Relaxed surfaces of Ti2SiC (P63/mmc)

Miller indices refer to the conventional cell with roughly a = 3.1 Å, c = 12.8 Å. A slab's termination, or an adsorbate's site, needn't be the most stable one. Unless it was free, the lattice is the bulk crystal's, which may come from another functional.

A (10-10) slab (8 C, 8 Si and 16 Ti atoms), relaxed in r2SCAN:
32
Lattice="3.0457 0 0 0 12.8047 0 0 0 26.13" pbc="T T F"
Si 1.523 3.201 7.599
Ti 0 1.208 8.378
Ti 0 5.194 8.378
C 1.523 6.451 9.04
C 1.523 12.756 9.04
Ti 0 7.569 9.967
Ti 0 11.639 9.967
Si 0 3.201 10.066
Si 1.523 9.604 10.809
Ti 1.523 1.13 10.893
Ti 1.523 5.273 10.893
C 0 6.444 11.744
C 0 12.763 11.744
Si 1.523 3.201 12.527
Ti 1.523 7.591 12.639
Ti 1.523 11.616 12.639
Ti 0 1.189 13.491
Ti 0 5.214 13.491
Si 0 9.604 13.603
C 1.523 0.042 14.386
C 1.523 6.361 14.386
Ti 0 7.532 15.237
Ti 0 11.675 15.237
Si 0 3.201 15.321
Si 1.523 9.604 16.064
Ti 1.523 1.166 16.163
Ti 1.523 5.236 16.163
C 0 0.049 17.09
C 0 6.354 17.09
Ti 1.523 7.611 17.752
Ti 1.523 11.596 17.752
Si 0 9.604 18.531

A (20-21) slab (16 C, 16 Si and 32 Ti atoms), relaxed in r2SCAN with the first 28 atoms held:
64
Lattice="3.0457 0 0 1.5229 25.745 0 0 0 26.9555" pbc="T T F"
Ti 1.523 17.486 11.286
Si 1.523 2.554 11.515
C 3.046 12.197 11.625
Si 1.523 21.84 11.734
Ti 1.523 6.907 11.964
Ti 3.046 0.449 12.183
C 3.046 18.566 12.281
Ti 1.523 10.938 12.379
Ti 3.046 4.479 12.598
Si 1.523 15.291 12.827
C 3.046 24.934 12.937
Si 3.046 8.832 13.046
Ti 1.523 19.645 13.276
Ti 3.046 13.186 13.494
C 1.523 5.558 13.593
Ti 1.523 23.675 13.691
Ti 3.046 17.216 13.91
Si 3.046 2.284 14.139
C 1.523 11.927 14.249
Si 3.046 21.57 14.358
Ti 3.046 6.637 14.588
Ti 1.523 0.178 14.806
C 1.523 18.295 14.905
Ti 3.046 10.667 15.003
Ti 1.523 4.209 15.221
Si 3.046 15.021 15.451
C 1.523 24.664 15.56
Si 1.523 8.562 15.67
Ti 3.046 4.968 7.564
Si 1.523 15.811 7.812
C 1.523 6.097 8.256
Ti 3.046 13.74 8.383
Ti 3.046 17.724 8.786
Si 3.046 2.762 8.897
C 1.523 12.436 8.934
Ti 3.046 7.137 9.322
Ti 1.523 0.709 9.646
C 1.523 18.895 9.592
Ti 3.046 11.236 9.748
Ti 1.523 4.737 10.015
Si 3.046 15.555 10.234
C 1.523 25.169 10.232
Si 1.523 9.101 10.344
Ti 3.046 19.892 10.646
Ti 1.523 13.444 10.9
C 3.046 5.841 10.972
Ti 3.046 23.969 11.065
Ti 3.046 19.368 15.868
Ti 1.523 12.9 16.116
C 3.046 5.266 16.258
Ti 3.046 23.423 16.288
Ti 1.523 16.965 16.536
Si 1.523 2.034 16.67
C 3.046 11.708 16.947
Si 1.523 21.308 16.937
Ti 1.523 6.378 17.097
Ti 1.523 25.636 17.405
Ti 1.523 10.408 17.507
C 3.046 17.971 17.581
Si 3.046 8.318 18.046
C 3.046 24.455 18.252
Ti 1.523 19.142 18.381
Ti 1.523 23.148 18.793
Si 3.046 21.067 19.343

A (10-11) slab (8 C, 8 Si and 16 Ti atoms), relaxed in r2SCAN with the first 13 atoms held:
32
Lattice="3.0457 0 0 1.5229 13.0736 0 0 0 25.9168" pbc="T T F"
C 1.523 12.009 11.01
Ti 1.523 4.233 11.203
Ti 3.046 10.681 11.634
Si 1.523 8.519 12.086
C 3.046 5.206 12.302
Si 1.523 1.894 12.517
Ti 1.523 12.806 12.969
Ti 1.523 6.18 13.4
C 3.046 11.477 13.593
Ti 3.046 3.7 13.787
Ti 1.523 10.149 14.217
Si 3.046 7.987 14.67
C 1.523 4.674 14.885
Si 1.523 2.847 7.564
Ti 3.046 0.739 7.934
C 3.046 12.464 8.352
Ti 3.046 4.658 8.7
Ti 1.523 11.211 9.082
C 1.523 5.708 9.628
Si 3.046 9.009 9.602
Si 3.046 2.393 9.969
Ti 1.523 0.232 10.405
Ti 3.046 6.668 10.72
Si 3.046 1.345 15.182
Ti 3.046 12.234 15.563
Ti 3.046 5.67 15.95
C 1.523 10.95 16.264
Ti 1.523 3.208 16.388
Ti 3.046 9.614 16.718
Si 1.523 7.506 17.293
C 3.046 4.13 17.554
Ti 1.523 5.175 18.372

A (10-12) slab (10 C, 10 Si and 20 Ti atoms), relaxed in r2SCAN:
40
Lattice="3.0457 0 0 0 13.8489 0 0 0 26.9766" pbc="T T F"
Ti 0 3.899 7.433
Si 0 1.478 8.198
C 1.523 4.768 8.408
Ti 1.523 13.174 8.362
C 0 11.78 8.555
Ti 1.523 10.42 9.058
Si 0 8.126 9.171
Ti 0 5.561 9.672
Ti 1.523 3.071 9.803
Si 1.523 0.611 10.656
Ti 0 12.266 10.728
C 0 3.897 11.015
C 1.523 10.87 11.094
Si 1.523 7.273 11.213
Ti 0 9.491 11.465
Ti 0 2.158 12.246
Ti 1.523 4.682 12.243
Si 0 13.481 13.094
Ti 1.523 11.289 13.182
C 1.523 2.905 13.488
C 0 9.83 13.488
Ti 1.523 8.37 13.794
Si 0 6.179 13.882
Ti 1.523 1.129 14.734
Ti 0 3.652 14.73
Ti 0 10.168 15.512
Si 1.523 12.387 15.764
C 1.523 8.789 15.883
C 0 1.914 15.961
Ti 0 7.394 16.249
Si 1.523 5.2 16.32
Ti 1.523 2.74 17.174
Ti 0 0.25 17.305
Si 0 11.533 17.806
Ti 1.523 9.24 17.918
C 0 7.879 18.422
C 1.523 1.042 18.569
Ti 1.523 6.486 18.615
Si 0 4.332 18.778
Ti 0 1.912 19.544
